Relaxed structures from a DFT study of Ni on Al's site paired with one Al vacancy in Ni2Al3 (P-3m1)

They can include metastable forms and reference structures, such as a clean host or a free molecule. Learned potentials proposed many of the starting structures, and made any amorphous part.

A periodic cell (Al79Ni55), relaxed in r2SCAN:
134
Lattice="-6.009 -10.4079 0 -12.018 0 0 0 0 -14.5993" pbc="T T T"
Al -10.015 -3.47 -14.593
Ni -14.021 -8.095 -13.887
Ni -10.015 -8.098 -13.89
Ni -6.009 -8.095 -13.887
Ni -12.021 -4.624 -13.89
Ni -8.009 -4.624 -13.889
Ni -4.006 -4.624 -13.887
Ni -10.015 -1.152 -13.884
Ni -6.006 -1.153 -13.889
Ni -2.006 -1.153 -13.889
Al -16.024 -9.249 -12.886
Al -12.016 -9.248 -12.886
Al -8.014 -9.248 -12.886
Al -14.024 -5.783 -12.885
Al -10.015 -5.787 -12.887
Al -6.006 -5.783 -12.885
Al -12.018 -2.311 -12.882
Al -8.011 -2.311 -12.882
Al -4.006 -2.314 -12.886
Al -12.02 -4.637 -11.453
Al -8.01 -4.637 -11.453
Al -14.026 -8.093 -11.435
Al -10.015 -8.09 -11.431
Al -6.004 -8.093 -11.435
Al -4.006 -4.637 -11.435
Al -6.01 -1.153 -11.437
Al -2.002 -1.153 -11.437
Al -10.015 -1.148 -11.437
Ni -16.024 -9.251 -10.433
Ni -12.018 -9.254 -10.439
Ni -8.011 -9.254 -10.439
Ni -14.026 -5.79 -10.432
Ni -10.015 -5.792 -10.436
Ni -6.004 -5.79 -10.432
Ni -12.022 -2.306 -10.437
Ni -8.008 -2.307 -10.437
Ni -4.006 -2.31 -10.44
Al -10.015 -3.469 -9.79
Al -10.015 -10.404 -9.704
Al -12.008 -6.938 -9.717
Al -8.022 -6.938 -9.717
Al -4.006 -6.929 -9.669
Al -14.019 -3.476 -9.737
Al -6.011 -3.476 -9.737
Al -12.012 -0.012 -9.697
Al -8.018 -0.012 -9.697
Ni -11.997 -4.635 -9.073
Ni -8.033 -4.635 -9.072
Ni -14.017 -8.088 -9.013
Ni -10.015 -8.071 -8.992
Ni -6.013 -8.088 -9.013
Ni -4.006 -4.625 -9.01
Ni -10.015 -1.18 -9.01
Ni -6.018 -1.171 -9.012
Ni -1.994 -1.171 -9.012
Al -16.024 -9.259 -8.018
Al -12.039 -9.256 -8.022
Al -7.991 -9.256 -8.022
Al -13.893 -5.714 -7.969
Al -6.137 -5.714 -7.969
Al -11.997 -2.47 -7.961
Al -8.033 -2.469 -7.961
Al -4.006 -2.322 -8.006
Al -10.015 -5.598 -7.868
Al -10.015 -8.185 -6.605
Al -14.034 -8.084 -6.58
Al -5.996 -8.084 -6.58
Ni -12.003 -4.664 -6.596
Ni -8.027 -4.664 -6.597
Al -4.006 -4.668 -6.59
Al -10.015 -1.148 -6.582
Al -6.034 -1.148 -6.58
Al -1.978 -1.148 -6.58
Ni -16.024 -9.249 -5.587
Ni -12.015 -9.216 -5.581
Ni -8.015 -9.216 -5.581
Ni -14.025 -5.802 -5.56
Ni -6.005 -5.802 -5.56
Ni -11.977 -2.322 -5.551
Ni -8.052 -2.322 -5.551
Ni -4.006 -2.319 -5.58
Al -10.015 -3.79 -5.333
Al -11.914 -6.807 -5.036
Al -8.116 -6.807 -5.036
Al -13.99 -3.486 -4.995
Al -6.04 -3.486 -4.995
Al -12.018 -0.006 -4.86
Al -8.012 -0.006 -4.86
Al -4.006 -0.014 -4.862
Al -4.006 -6.937 -4.841
Ni -13.999 -8.085 -4.165
Ni -10.015 -8.091 -4.185
Ni -6.031 -8.085 -4.165
Ni -4.006 -4.615 -4.162
Ni -10.015 -1.2 -4.161
Ni -6.01 -1.167 -4.159
Ni -2.002 -1.167 -4.159
Ni -12.024 -4.589 -4.147
Ni -8.005 -4.589 -4.147
Al -16.024 -9.264 -3.17
Al -12.015 -9.225 -3.168
Al -8.015 -9.225 -3.168
Al -13.993 -5.771 -3.158
Al -10.015 -5.753 -3.236
Al -6.037 -5.771 -3.158
Al -12.001 -2.333 -3.152
Al -8.029 -2.333 -3.152
Al -4.006 -2.33 -3.167
Al -14.023 -8.089 -1.72
Al -10.015 -8.06 -1.731
Al -6.007 -8.089 -1.72
Al -11.996 -4.632 -1.721
Al -8.033 -4.632 -1.721
Al -4.006 -4.636 -1.719
Al -10.015 -1.159 -1.714
Al -6.014 -1.153 -1.721
Al -1.998 -1.153 -1.721
Ni -16.024 -9.251 -0.718
Ni -12.016 -9.244 -0.718
Ni -8.014 -9.244 -0.718
Ni -14.02 -5.783 -0.711
Ni -10.015 -5.781 -0.713
Ni -6.01 -5.783 -0.711
Ni -12.015 -2.31 -0.705
Ni -8.014 -2.31 -0.705
Ni -4.006 -2.314 -0.717
Al -14.02 -10.406 -0.003
Al -10.015 -10.405 -0.015
Al -6.01 -10.406 -0.003
Al -12.016 -6.934 -0.004
Al -8.014 -6.934 -0.004
Al -4.006 -6.937 -0.003
Al -14.018 -3.469 -0.009
Al -6.011 -3.469 -0.009

A periodic cell (Al79Ni55), relaxed in r2SCAN:
134
Lattice="-6.009 -10.4079 0 -12.018 0 0 0 0 -14.5993" pbc="T T T"
Al -16.023 -6.939 -14.598
Al -8.013 -6.939 -14.598
Al -14.019 -3.471 -14.596
Al -10.017 -3.471 -14.596
Al 0 -0.001 -14.585
Ni -14.019 -8.094 -13.888
Ni -10.018 -8.094 -13.887
Ni -6.009 -8.094 -13.887
Ni -12.018 -4.629 -13.891
Ni -8.012 -4.626 -13.884
Ni -4.007 -4.626 -13.884
Ni -10.013 -1.156 -13.886
Ni -6.009 -1.156 -13.888
Ni -2.005 -1.156 -13.886
Al -16.01 -9.243 -12.882
Al -12.018 -9.244 -12.886
Al -8.027 -9.243 -12.882
Al -14.02 -5.786 -12.885
Al -10.016 -5.786 -12.885
Al -6.009 -5.779 -12.882
Al -12.018 -2.325 -12.882
Al -8.01 -2.315 -12.881
Al -4.008 -2.315 -12.881
Al -12.018 -4.665 -11.452
Al -13.988 -8.072 -11.427
Al -10.049 -8.072 -11.427
Al -6.009 -8.096 -11.441
Al -8.029 -4.642 -11.433
Al -3.989 -4.642 -11.433
Al -10.019 -1.152 -11.442
Al -1.999 -1.152 -11.442
Al -6.009 -1.131 -11.436
Ni -16.035 -9.254 -10.445
Ni -8.002 -9.254 -10.445
Ni -12.018 -9.217 -10.443
Ni -13.993 -5.8 -10.435
Ni -10.043 -5.8 -10.435
Ni -6.009 -5.787 -10.44
Ni -12.018 -2.301 -10.442
Ni -8.008 -2.309 -10.444
Ni -4.01 -2.309 -10.444
Al -14.02 -3.479 -9.754
Al -10.016 -3.479 -9.754
Al -14.016 -10.391 -9.726
Al -10.02 -10.391 -9.726
Al -15.999 -6.934 -9.705
Al -8.037 -6.934 -9.705
Al -6.009 -3.473 -9.739
Al -12.018 -0.012 -9.688
Ni -12.018 -4.648 -9.092
Ni -13.986 -8.066 -9.013
Ni -10.05 -8.065 -9.013
Ni -6.009 -8.094 -9.02
Ni -8.013 -4.622 -9.013
Ni -4.005 -4.622 -9.013
Ni -10.018 -1.165 -9.018
Ni -6.009 -1.164 -9.014
Ni -2.001 -1.165 -9.018
Al -16.004 -9.241 -8.029
Al -12.018 -9.204 -8.027
Al -8.033 -9.241 -8.029
Al -6.009 -5.78 -8.02
Al -13.854 -5.749 -7.983
Al -10.183 -5.749 -7.983
Al -12.018 -2.478 -7.979
Al -8.02 -2.317 -8.015
Al -3.999 -2.317 -8.015
Al -14.032 -8.092 -6.582
Al -10.005 -8.092 -6.582
Al -6.009 -8.1 -6.583
Al -8.024 -4.65 -6.59
Al -3.995 -4.651 -6.59
Ni -12.018 -4.638 -6.601
Al -10.032 -1.145 -6.59
Al -6.009 -1.142 -6.582
Al -1.986 -1.145 -6.59
Ni -16.026 -9.25 -5.582
Ni -8.01 -9.25 -5.582
Ni -12.018 -9.247 -5.576
Ni -14.03 -5.792 -5.563
Ni -10.006 -5.792 -5.563
Ni -6.009 -5.788 -5.58
Ni -12.018 -2.3 -5.566
Ni -8.017 -2.317 -5.579
Ni -4.001 -2.317 -5.579
Al -12.018 -6.902 -4.965
Al -13.985 -3.491 -4.981
Al -10.051 -3.49 -4.981
Al -16.02 -6.938 -4.861
Al -8.016 -6.938 -4.861
Al -6.009 -3.471 -4.881
Al -12.018 -0.005 -4.862
Al -8.012 -0.002 -4.87
Al -4.006 -0.002 -4.87
Ni -14.013 -8.094 -4.158
Ni -10.023 -8.094 -4.158
Ni -6.009 -8.097 -4.156
Ni -8.021 -4.621 -4.16
Ni -3.997 -4.621 -4.16
Ni -10.015 -1.167 -4.16
Ni -6.009 -1.158 -4.156
Ni -2.003 -1.167 -4.16
Ni -12.018 -4.626 -4.147
Al -16.018 -9.254 -3.159
Al -8.018 -9.254 -3.159
Al -12.018 -9.237 -3.16
Al -14.006 -5.775 -3.153
Al -10.031 -5.775 -3.153
Al -6.009 -5.777 -3.159
Al -12.018 -2.333 -3.155
Al -8.024 -2.322 -3.162
Al -3.994 -2.322 -3.162
Al -14.023 -8.092 -1.714
Al -10.013 -8.092 -1.714
Al -6.009 -8.097 -1.713
Al -12.018 -4.625 -1.712
Al -8.017 -4.63 -1.713
Al -4.002 -4.63 -1.713
Al -10.021 -1.157 -1.713
Al -6.009 -1.156 -1.718
Al -1.998 -1.157 -1.713
Ni -16.026 -9.252 -0.712
Ni -12.018 -9.251 -0.713
Ni -8.01 -9.252 -0.712
Ni -14.024 -5.783 -0.709
Ni -10.013 -5.783 -0.709
Ni -6.009 -5.782 -0.712
Ni -12.018 -2.31 -0.709
Ni -8.012 -2.314 -0.712
Ni -4.006 -2.314 -0.712
Al -12.018 -6.937 -0.011
Al -6.009 -3.47 0.001
Al -8.012 0.001 0
Al -4.006 0.001 0

A periodic cell (Al79Ni55), relaxed in r2SCAN:
134
Lattice="-6.009 -10.4079 0 -12.018 0 0 0 0 -14.5993" pbc="T T T"
Al -8.011 -6.939 -14.588
Ni -14.021 -8.098 -13.889
Ni -10.014 -8.098 -13.887
Ni -6.007 -8.096 -13.888
Ni -12.018 -4.626 -13.89
Ni -8.01 -4.626 -13.887
Ni -4.006 -4.625 -13.888
Ni -10.012 -1.155 -13.889
Ni -6.009 -1.157 -13.894
Ni -2.004 -1.157 -13.888
Al -16.025 -9.251 -12.889
Al -8.011 -9.253 -12.887
Al -12.015 -9.249 -12.889
Al -14.024 -5.783 -12.886
Al -10.011 -5.785 -12.884
Al -6.007 -5.783 -12.887
Al -12.019 -2.31 -12.886
Al -8.012 -2.317 -12.889
Al -4.003 -2.315 -12.888
Al -12.015 -4.627 -11.46
Al -14.026 -8.096 -11.441
Al -10.009 -8.095 -11.441
Al -6.007 -8.096 -11.44
Al -8.009 -4.631 -11.441
Al -4.009 -4.632 -11.439
Al -10.017 -1.152 -11.441
Al -6.009 -1.157 -11.445
Al -1.999 -1.151 -11.439
Ni -16.025 -9.251 -10.441
Ni -12.018 -9.258 -10.446
Ni -8.008 -9.251 -10.44
Ni -14.027 -5.785 -10.438
Ni -10.008 -5.787 -10.438
Ni -6.008 -5.786 -10.44
Ni -12.018 -2.306 -10.438
Ni -8.006 -2.31 -10.446
Ni -4.009 -2.311 -10.445
Al -12.017 -6.943 -9.754
Al -10.011 -3.469 -9.754
Al -2.006 -3.468 -9.754
Al -14.024 -10.406 -9.711
Al -10.01 -10.405 -9.721
Al -16.015 -6.935 -9.701
Al -8.02 -6.934 -9.716
Al -6.009 -3.475 -9.721
Al -12.017 -0.01 -9.701
Ni -12.016 -4.627 -9.091
Ni -14.014 -8.085 -9.017
Ni -10.017 -8.082 -9.017
Ni -6.01 -8.095 -9.022
Ni -8.024 -4.631 -9.017
Ni -3.995 -4.628 -9.012
Ni -10.02 -1.167 -9.017
Ni -6.008 -1.157 -9.021
Ni -1.996 -1.165 -9.012
Al -16.034 -9.246 -8.019
Al -12.005 -9.236 -8.015
Al -8.011 -9.247 -8.022
Al -6.013 -5.786 -8.022
Al -13.892 -5.703 -7.965
Al -10.145 -5.707 -7.963
Al -12.022 -2.465 -7.965
Al -8.019 -2.333 -8.015
Al -3.993 -2.32 -8.012
Al -14.037 -8.089 -6.588
Al -9.965 -8.073 -6.577
Al -6.038 -8.078 -6.567
Al -8.006 -4.68 -6.577
Al -4.032 -4.654 -6.577
Ni -12.014 -4.628 -6.582
Al -6.006 -1.158 -6.583
Al -10.028 -1.146 -6.588
Al -1.992 -1.12 -6.577
Ni -16.018 -9.255 -5.585
Ni -12.025 -9.25 -5.586
Ni -8.009 -9.21 -5.58
Ni -14.045 -5.795 -5.558
Ni -9.948 -5.821 -5.551
Ni -6.044 -5.806 -5.58
Ni -12.018 -2.286 -5.558
Ni -8.017 -2.308 -5.586
Ni -4.001 -2.316 -5.578
Al -12.002 -6.891 -5
Al -13.98 -3.493 -5.009
Al -10.048 -3.508 -5
Al -10.006 -10.393 -4.867
Al -6.017 -10.395 -4.854
Al -4.022 -6.939 -4.854
Al -6.018 -3.485 -4.867
Al -8.011 -0.001 -4.852
Ni -14.009 -8.091 -4.162
Ni -9.993 -8.069 -4.16
Ni -6.034 -8.081 -4.153
Ni -8.024 -4.658 -4.16
Ni -3.989 -4.613 -4.153
Ni -10.013 -1.169 -4.162
Ni -6.007 -1.158 -4.161
Ni -2.006 -1.178 -4.153
Ni -12.02 -4.625 -4.144
Al -16.037 -9.244 -3.165
Al -11.996 -9.221 -3.172
Al -8.016 -9.213 -3.17
Al -14.004 -5.775 -3.152
Al -10 -5.791 -3.159
Al -6.044 -5.799 -3.17
Al -12.016 -2.331 -3.151
Al -8.027 -2.348 -3.172
Al -3.994 -2.32 -3.16
Al -14.02 -8.096 -1.72
Al -10.009 -8.09 -1.714
Al -6.012 -8.094 -1.715
Al -12.005 -4.633 -1.715
Al -8.014 -4.634 -1.714
Al -4.016 -4.638 -1.718
Al -10.014 -1.157 -1.72
Al -6.014 -1.154 -1.727
Al -1.998 -1.142 -1.718
Ni -16.023 -9.252 -0.716
Ni -12.016 -9.25 -0.718
Ni -8.011 -9.248 -0.712
Ni -14.022 -5.784 -0.71
Ni -10.01 -5.785 -0.705
Ni -6.012 -5.785 -0.712
Ni -12.017 -2.312 -0.71
Ni -8.013 -2.315 -0.718
Ni -4.005 -2.314 -0.714
Al -12.017 -6.938 -0.002
Al -4.006 -6.939 -0.004
Al -14.019 -3.471 -0.013
Al -10.015 -3.471 -0.002
Al -6.009 -3.471 -0.007
Al -8.011 -0.001 -0.007
Al -4.005 0 -0.007
Al 0 -0.001 -0.004

A periodic cell (Al79Ni55), relaxed in r2SCAN:
134
Lattice="-6.009 -10.4079 0 -12.018 0 0 0 0 -14.5993" pbc="T T T"
Al -10.014 -3.472 -14.596
Ni -14.022 -8.097 -13.886
Ni -10.015 -8.099 -13.887
Ni -6.008 -8.095 -13.885
Ni -12.018 -4.628 -13.889
Ni -8.01 -4.626 -13.895
Ni -4.007 -4.627 -13.886
Ni -10.013 -1.155 -13.885
Ni -6.009 -1.157 -13.89
Ni -2.004 -1.157 -13.887
Al -8.01 -9.25 -12.885
Al -16.023 -9.25 -12.885
Al -12.02 -9.25 -12.885
Al -14.024 -5.786 -12.883
Al -10.014 -5.787 -12.89
Al -6.007 -5.785 -12.889
Al -12.016 -2.312 -12.883
Al -8.013 -2.313 -12.889
Al -4.006 -2.316 -12.884
Al -12.019 -4.633 -11.454
Al -8.008 -4.632 -11.476
Al -14.027 -8.095 -11.431
Al -10.015 -8.094 -11.438
Al -6.004 -8.092 -11.433
Al -4.008 -4.638 -11.434
Al -6.014 -1.155 -11.44
Al -1.999 -1.155 -11.439
Al -10.013 -1.148 -11.437
Ni -12.022 -9.257 -10.443
Ni -8.01 -9.252 -10.441
Ni -16.022 -9.247 -10.437
Ni -14.026 -5.791 -10.433
Ni -10.012 -5.788 -10.44
Ni -6.007 -5.788 -10.428
Ni -12.018 -2.307 -10.439
Ni -8.008 -2.306 -10.436
Ni -4.01 -2.313 -10.446
Al -10.012 -3.465 -9.766
Al -12.009 -6.94 -9.722
Al -8.022 -6.936 -9.705
Al -4.008 -6.926 -9.661
Al -6.012 -3.475 -9.725
Al -2.004 -3.472 -9.749
Al -12.016 -0.008 -9.701
Al -8.016 -0.01 -9.686
Al -4.004 -0.001 -9.724
Ni -12.005 -4.63 -9.078
Ni -8.03 -4.629 -9.133
Ni -14.016 -8.086 -9.012
Ni -10.015 -8.09 -9.017
Ni -6.016 -8.091 -9.016
Ni -4.001 -4.621 -9.014
Ni -10.021 -1.17 -9.015
Ni -6.009 -1.164 -9.018
Ni -1.997 -1.167 -9.015
Al -16.029 -9.252 -8.019
Al -8.012 -9.252 -8.018
Al -12.014 -9.249 -8.015
Al -13.895 -5.704 -7.966
Al -6.147 -5.699 -7.959
Al -12.009 -2.458 -7.968
Al -8.022 -2.474 -7.959
Al -4.001 -2.32 -8.014
Al -10.025 -5.634 -7.935
Al -14.035 -8.089 -6.582
Al -10.011 -8.073 -6.594
Al -6.002 -8.071 -6.585
Al -4.022 -4.661 -6.593
Ni -11.983 -4.64 -6.59
Al -6.034 -1.162 -6.588
Al -9.999 -1.139 -6.593
Al -1.988 -1.149 -6.585
Ni -12.019 -9.251 -5.579
Ni -16.027 -9.247 -5.578
Ni -8.009 -9.247 -5.581
Ni -14.037 -5.791 -5.561
Ni -5.958 -5.814 -5.551
Ni -12.009 -2.298 -5.562
Ni -8.017 -2.252 -5.552
Ni -4.006 -2.319 -5.581
Ni -10.056 -5.832 -5.535
Al -10.003 -3.521 -5.141
Al -8.012 -6.897 -4.958
Al -13.984 -3.49 -4.991
Al -6.048 -3.491 -4.968
Al -12.034 -6.911 -4.948
Al -12.018 -0.004 -4.865
Al -4.005 -0.003 -4.877
Al -14.022 -10.397 -4.84
Al -16.014 -6.94 -4.832
Ni -14.014 -8.092 -4.151
Ni -10.014 -8.096 -4.16
Ni -6.017 -8.098 -4.155
Ni -12.004 -4.617 -4.153
Ni -8.03 -4.619 -4.182
Ni -4.001 -4.611 -4.159
Ni -10.02 -1.179 -4.16
Ni -6.003 -1.163 -4.158
Ni -2.004 -1.169 -4.159
Al -16.029 -9.262 -3.156
Al -12.009 -9.241 -3.16
Al -8.015 -9.245 -3.163
Al -14.002 -5.762 -3.153
Al -10.014 -5.767 -3.156
Al -6.027 -5.767 -3.163
Al -12.008 -2.335 -3.158
Al -8.025 -2.338 -3.167
Al -4.002 -2.325 -3.167
Al -14.022 -8.091 -1.715
Al -10.012 -8.088 -1.716
Al -6.01 -8.091 -1.716
Al -12.012 -4.627 -1.714
Al -8.015 -4.629 -1.723
Al -4.007 -4.631 -1.716
Al -10.015 -1.162 -1.716
Al -6.012 -1.161 -1.722
Al -1.998 -1.159 -1.719
Ni -16.025 -9.252 -0.712
Ni -12.017 -9.252 -0.713
Ni -8.011 -9.251 -0.712
Ni -14.022 -5.782 -0.71
Ni -10.011 -5.783 -0.714
Ni -6.01 -5.782 -0.719
Ni -12.016 -2.313 -0.708
Ni -8.013 -2.316 -0.719
Ni -4.006 -2.315 -0.712
Al -12.017 -6.938 -0.004
Al -8.012 -6.938 0
Al -4.006 -6.938 -0.005
Al -14.019 -3.47 -0.001
Al -6.01 -3.471 -0.002
Al -8.012 -0.002 -0.007
Al -4.005 -0.002 -0.005
Al -0.001 -0.002 -0.002

A periodic cell (Al79Ni55), relaxed in r2SCAN:
134
Lattice="-6.009 -10.4079 0 -12.018 0 0 0 0 -14.5993" pbc="T T T"
Al -12.019 -6.937 -14.593
Al -8.013 -6.938 -14.597
Al -10.017 -3.469 -14.593
Ni -14.023 -8.096 -13.886
Ni -10.015 -8.101 -13.895
Ni -6.009 -8.095 -13.886
Ni -12.023 -4.623 -13.896
Ni -8.006 -4.622 -13.895
Ni -4.008 -4.619 -13.891
Ni -10.015 -1.153 -13.886
Ni -6.005 -1.158 -13.897
Ni -2.009 -1.157 -13.891
Al -16.025 -9.25 -12.887
Al -12.013 -9.253 -12.892
Al -8.017 -9.254 -12.892
Al -14.026 -5.777 -12.89
Al -6.009 -5.776 -12.892
Al -12.025 -2.311 -12.89
Al -8.008 -2.316 -12.892
Al -4.004 -2.313 -12.896
Al -10.011 -5.784 -12.848
Al -12.021 -4.623 -11.46
Al -14.025 -8.092 -11.442
Al -10.009 -8.097 -11.438
Al -6.012 -8.093 -11.441
Al -8.007 -4.629 -11.438
Al -4.009 -4.628 -11.443
Al -10.019 -1.154 -11.442
Al -6.007 -1.157 -11.447
Al -2.002 -1.152 -11.443
Ni -12.018 -9.257 -10.446
Ni -8.01 -9.25 -10.441
Ni -16.027 -9.249 -10.438
Ni -14.029 -5.785 -10.44
Ni -10.008 -5.785 -10.432
Ni -6.009 -5.784 -10.441
Ni -12.019 -2.304 -10.44
Ni -8.007 -2.31 -10.446
Ni -4.011 -2.31 -10.447
Al -12.017 -6.941 -9.758
Al -10.012 -3.469 -9.758
Al -2.006 -3.467 -9.752
Al -14.026 -10.405 -9.724
Al -10.011 -10.404 -9.72
Al -16.016 -6.934 -9.703
Al -8.021 -6.933 -9.706
Al -6.01 -3.474 -9.72
Al -12.018 -0.009 -9.703
Ni -12.018 -4.625 -9.088
Ni -14.014 -8.083 -9.015
Ni -10.02 -8.082 -9.009
Ni -6.011 -8.094 -9.02
Ni -8.025 -4.627 -9.008
Ni -3.995 -4.627 -9.016
Ni -10.021 -1.167 -9.015
Ni -6.01 -1.156 -9.021
Ni -1.996 -1.165 -9.016
Al -16.023 -9.251 -8.015
Al -12.016 -9.24 -8.016
Al -8.016 -9.25 -8.019
Al -6.012 -5.779 -8.019
Al -13.888 -5.708 -7.969
Al -10.144 -5.707 -7.965
Al -12.015 -2.464 -7.969
Al -8.02 -2.32 -8.016
Al -3.997 -2.318 -8.017
Al -14.028 -8.086 -6.579
Al -10.002 -8.075 -6.581
Al -6.018 -8.089 -6.572
Al -4.005 -4.651 -6.586
Ni -12 -4.636 -6.587
Al -8.022 -4.646 -6.581
Al -10.026 -1.155 -6.579
Al -6.014 -1.153 -6.582
Al -1.98 -1.144 -6.586
Ni -16.029 -9.248 -5.579
Ni -12.024 -9.249 -5.581
Ni -8.003 -9.243 -5.579
Ni -14.029 -5.798 -5.56
Ni -6.011 -5.793 -5.579
Ni -12.008 -2.297 -5.559
Ni -8.016 -2.308 -5.581
Ni -3.999 -2.316 -5.585
Ni -10.013 -5.783 -5.543
Al -13.99 -3.487 -4.994
Al -11.998 -6.899 -4.89
Al -10.039 -3.506 -4.889
Al -5.999 -3.466 -4.888
Al -8.013 0.001 -4.858
Al -4.004 -0.01 -4.888
Al -8.056 -6.913 -4.762
Al -4.004 -6.937 -4.847
Al 0 -0.002 -4.847
Ni -14.014 -8.093 -4.155
Ni -10.027 -8.147 -4.19
Ni -6.017 -8.09 -4.153
Ni -12.054 -4.605 -4.182
Ni -7.973 -4.589 -4.19
Ni -3.994 -4.619 -4.159
Ni -10.013 -1.163 -4.155
Ni -6.008 -1.157 -4.158
Ni -2.002 -1.169 -4.159
Al -16.023 -9.252 -3.156
Al -11.994 -9.23 -3.154
Al -8.044 -9.249 -3.15
Al -6.027 -5.755 -3.15
Al -8.018 -2.343 -3.154
Al -3.993 -2.32 -3.163
Al -13.984 -5.755 -3.143
Al -12.023 -2.358 -3.143
Al -10.016 -7.928 -1.774
Al -11.876 -4.707 -1.769
Al -8.157 -4.708 -1.774
Al -14.021 -8.089 -1.716
Al -6.014 -8.092 -1.717
Al -4.001 -4.637 -1.718
Al -10.019 -1.159 -1.716
Al -6.016 -1.152 -1.724
Al -1.991 -1.154 -1.718
Ni -16.025 -9.25 -0.713
Ni -12.018 -9.242 -0.717
Ni -8.013 -9.243 -0.716
Ni -14.017 -5.787 -0.711
Ni -6.016 -5.784 -0.716
Ni -12.011 -2.314 -0.711
Ni -8.02 -2.317 -0.717
Ni -4.005 -2.313 -0.718
Ni -10.015 -5.782 -0.586
Al -10.015 -10.395 -0.043
Al -4.007 -6.935 -0.003
Al -14.009 -3.476 -0.038
Al -6.02 -3.475 -0.043
Al -8.01 -0.001 -0.005
Al -0.004 0 -0.003

A periodic cell (Al79Ni55), relaxed in r2SCAN:
134
Lattice="-6.009 -10.4079 0 -12.018 0 0 0 0 -14.5993" pbc="T T T"
Al -12.018 -6.939 -14.587
Ni -14.022 -8.098 -13.887
Ni -10.014 -8.098 -13.887
Ni -6.009 -8.096 -13.888
Ni -12.018 -4.627 -13.891
Ni -8.01 -4.626 -13.887
Ni -4.008 -4.626 -13.887
Ni -10.015 -1.156 -13.89
Ni -6.009 -1.158 -13.89
Ni -2.003 -1.156 -13.891
Al -12.018 -9.251 -12.886
Al -16.024 -9.25 -12.889
Al -8.012 -9.25 -12.889
Al -14.025 -5.784 -12.885
Al -10.011 -5.784 -12.885
Al -6.009 -5.781 -12.888
Al -12.018 -2.312 -12.891
Al -8.013 -2.316 -12.887
Al -4.005 -2.316 -12.887
Al -12.018 -4.624 -11.463
Al -14.027 -8.094 -11.441
Al -10.009 -8.094 -11.441
Al -6.009 -8.094 -11.438
Al -8.011 -4.632 -11.438
Al -4.007 -4.632 -11.438
Al -6.009 -1.155 -11.443
Al -10.02 -1.15 -11.442
Al -1.998 -1.15 -11.442
Ni -12.018 -9.256 -10.447
Ni -16.026 -9.248 -10.44
Ni -8.01 -9.248 -10.44
Ni -14.027 -5.784 -10.44
Ni -10.009 -5.784 -10.44
Ni -6.009 -5.783 -10.438
Ni -12.018 -2.303 -10.443
Ni -8.007 -2.31 -10.444
Ni -4.011 -2.31 -10.444
Al -12.018 -6.94 -9.771
Al -10.012 -3.465 -9.754
Al -2.006 -3.465 -9.754
Al -14.023 -10.404 -9.723
Al -10.013 -10.404 -9.723
Al -16.014 -6.933 -9.702
Al -8.022 -6.933 -9.702
Al -6.009 -3.474 -9.72
Al -12.018 -0.005 -9.693
Ni -12.018 -4.622 -9.091
Ni -14.011 -8.081 -9.017
Ni -10.025 -8.081 -9.017
Ni -6.009 -8.091 -9.019
Ni -8.026 -4.627 -9.011
Ni -3.992 -4.627 -9.011
Ni -10.018 -1.161 -9.017
Ni -6.009 -1.157 -9.017
Ni -2 -1.161 -9.017
Al -16.005 -9.239 -8.016
Al -12.018 -9.244 -8.02
Al -8.031 -9.239 -8.016
Al -6.009 -5.773 -8.014
Al -13.887 -5.712 -7.976
Al -10.149 -5.712 -7.976
Al -12.018 -2.437 -7.984
Al -8.015 -2.32 -8.012
Al -4.003 -2.32 -8.012
Al -13.983 -8.068 -6.571
Al -10.053 -8.068 -6.571
Al -6.009 -8.094 -6.58
Al -8.04 -4.655 -6.577
Al -3.978 -4.655 -6.577
Ni -12.018 -4.583 -6.598
Al -10.023 -1.141 -6.586
Al -6.009 -1.135 -6.572
Al -1.996 -1.141 -6.586
Ni -16.029 -9.246 -5.584
Ni -12.018 -9.217 -5.578
Ni -8.007 -9.246 -5.584
Ni -13.943 -5.811 -5.564
Ni -10.093 -5.811 -5.564
Ni -6.009 -5.788 -5.579
Ni -12.018 -2.284 -5.571
Ni -8.017 -2.317 -5.578
Ni -4.001 -2.317 -5.578
Al -13.977 -3.498 -4.98
Al -10.059 -3.497 -4.979
Al -14.013 -10.398 -4.867
Al -10.022 -10.398 -4.867
Al -15.994 -6.93 -4.867
Al -8.042 -6.93 -4.867
Al -6.009 -3.473 -4.887
Al -6.009 -10.407 -4.847
Ni -13.986 -8.079 -4.153
Ni -10.05 -8.079 -4.153
Ni -6.009 -8.091 -4.158
Ni -12.018 -4.682 -4.167
Ni -8.018 -4.617 -4.157
Ni -4 -4.617 -4.157
Ni -10.014 -1.165 -4.161
Ni -6.009 -1.17 -4.151
Ni -2.003 -1.165 -4.161
Al -16.002 -9.241 -3.165
Al -12.018 -9.217 -3.166
Al -8.034 -9.241 -3.165
Al -13.985 -5.793 -3.159
Al -10.051 -5.793 -3.159
Al -6.009 -5.781 -3.159
Al -12.018 -2.356 -3.167
Al -8.027 -2.321 -3.161
Al -3.99 -2.321 -3.161
Al -14.016 -8.092 -1.713
Al -10.02 -8.091 -1.713
Al -6.009 -8.098 -1.719
Al -12.018 -4.639 -1.715
Al -8.024 -4.635 -1.717
Al -3.993 -4.635 -1.717
Al -10.024 -1.156 -1.722
Al -1.994 -1.156 -1.722
Al -6.009 -1.149 -1.721
Ni -16.025 -9.252 -0.716
Ni -12.018 -9.251 -0.71
Ni -8.011 -9.252 -0.716
Ni -14.02 -5.786 -0.708
Ni -10.016 -5.786 -0.708
Ni -6.009 -5.783 -0.715
Ni -12.018 -2.317 -0.719
Ni -8.014 -2.314 -0.715
Ni -4.004 -2.314 -0.715
Al -8.013 -6.939 -0.004
Al -4.005 -6.939 -0.004
Al -14.019 -3.472 -0.004
Al -10.017 -3.472 -0.004
Al -6.009 -3.47 -0.013
Al -12.018 -0.002 -0.006
Al -8.012 -0.001 -0.006
Al -4.006 -0.001 -0.006
